Relaxed surfaces of BaHg (Pm-3m)

Miller indices refer to the conventional cell with roughly a = 4.2 Å. A slab's termination, or an adsorbate's site, needn't be the most stable one. Unless it was free, the lattice is the bulk crystal's, which may come from another functional.

A (110) slab (5 Ba and 5 Hg atoms), relaxed in r2SCAN:
10
Lattice="4.1647 0 0 0 5.8898 0 0 0 27.5796" pbc="T T F"
Ba 0 0 7.872
Hg 2.082 2.945 8.139
Hg 2.082 0 10.738
Ba 0 2.945 10.913
Ba 0 0 13.79
Hg 2.082 2.945 13.79
Ba 0 2.945 16.666
Hg 2.082 0 16.842
Hg 2.082 2.945 19.44
Ba 0 0 19.707

A (211) slab (18 Ba and 18 Hg atoms), relaxed in r2SCAN:
36
Lattice="7.2135 0 0 0 11.7796 0 0 0 31.1021" pbc="T T F"
Ba 0.494 11.766 7.876
Hg 4.076 11.773 8.355
Ba 4.976 3.072 9.565
Ba 4.984 8.689 9.557
Hg 1.349 2.7 9.843
Hg 1.353 9.068 9.856
Hg 6.186 11.76 11.041
Ba 2.162 5.883 11.218
Hg 5.796 5.885 11.49
Ba 2.588 11.776 11.458
Hg 3.619 3.049 12.916
Hg 3.637 8.723 12.855
Ba 7.196 2.912 13.039
Ba 7.202 8.858 13.051
Hg 1.172 5.869 14.614
Hg 1.222 0.005 14.748
Ba 4.743 5.897 14.746
Ba 4.829 11.768 14.713
Hg 5.991 2.94 16.354
Ba 2.385 2.957 16.389
Ba 2.471 8.827 16.356
Hg 6.041 8.856 16.488
Ba 0.018 0.032 18.063
Ba 0.011 5.866 18.051
Hg 3.576 6.001 18.248
Hg 3.595 11.676 18.187
Ba 4.625 2.948 19.644
Hg 1.417 8.84 19.612
Ba 5.052 8.842 19.884
Hg 1.027 2.965 20.061
Hg 5.86 5.657 21.246
Hg 5.864 0.245 21.259
Ba 2.23 6.035 21.545
Ba 2.237 11.652 21.537
Hg 3.138 2.951 22.747
Ba 6.72 2.958 23.226

A (321) slab (14 Ba and 14 Hg atoms), relaxed in r2SCAN:
28
Lattice="7.2135 0 0 2.4045 8.9968 0 0 0 30.2698" pbc="T T F"
Ba 0.355 0.115 7.906
Hg 6.314 8.772 8.27
Ba 7.395 5.624 8.955
Hg 3.755 6.003 9.243
Ba 4.642 2.605 10.068
Hg 1.041 2.501 10.289
Hg 8.506 8.367 11.012
Ba 4.884 8.355 11.385
Hg 6.05 5.089 12.231
Ba 2.399 5.178 12.385
Hg 3.581 2.002 13.439
Ba 7.145 1.922 13.48
Hg 3.601 7.738 14.638
Ba 7.211 7.705 14.594
Hg 1.208 4.472 15.632
Ba 4.812 4.505 15.676
Hg 6.037 1.211 16.83
Ba 2.473 1.291 16.79
Ba 2.41 7.032 17.885
Hg 5.973 7.121 18.039
Ba 7.139 3.854 18.885
Hg 3.516 3.843 19.258
Hg 1.364 0.712 19.98
Ba 4.976 0.608 20.202
Hg 8.267 6.207 21.027
Ba 4.627 6.586 21.315
Hg 5.709 3.438 22
Ba 2.05 3.098 22.363

A (221) slab (22 Ba and 22 Hg atoms), relaxed in r2SCAN:
44
Lattice="9.3126 0 0 -3.725 11.1751 0 0 0 31.0706" pbc="T T F"
Hg 1.136 0.379 8.298
Ba 1.707 3.767 8.606
Ba -0.125 9.171 8.616
Hg 4.41 1.481 9.449
Hg 2.639 7.077 9.509
Ba 3.748 10.564 9.849
Ba 5.686 5.004 9.868
Hg -0.866 2.819 10.754
Hg -2.742 8.403 10.763
Ba 1.849 0.619 11.516
Ba 0.012 6.209 11.583
Hg 2.879 4.062 11.873
Hg 0.967 9.639 11.911
Ba 5.588 1.868 12.73
Ba 3.727 7.452 12.765
Hg 6.442 5.256 13.375
Hg 4.583 10.845 13.368
Ba -0.005 3.112 14.182
Ba -1.859 8.682 14.186
Hg 2.808 0.934 14.895
Hg 0.947 6.528 14.92
Ba 3.725 4.346 15.535
Ba 1.863 9.933 15.535
Hg 6.503 2.163 16.151
Hg 4.643 7.758 16.176
Ba -0.003 0.01 16.884
Ba -1.858 5.58 16.888
Hg 1.008 3.436 17.695
Hg -0.858 9.022 17.702
Ba 3.723 1.239 18.306
Ba 1.862 6.824 18.341
Hg 4.571 4.63 19.197
Hg 2.758 10.227 19.159
Ba 7.438 2.483 19.488
Ba 5.601 8.072 19.555
Hg 0.879 0.288 20.308
Hg -0.996 5.873 20.316
Ba 1.764 3.688 21.202
Ba -0.023 9.302 21.221
Hg 4.812 1.615 21.561
Hg 3.04 7.211 21.622
Ba 5.743 4.925 22.465
Ba 3.85 10.695 22.455
Hg 6.314 8.313 22.773
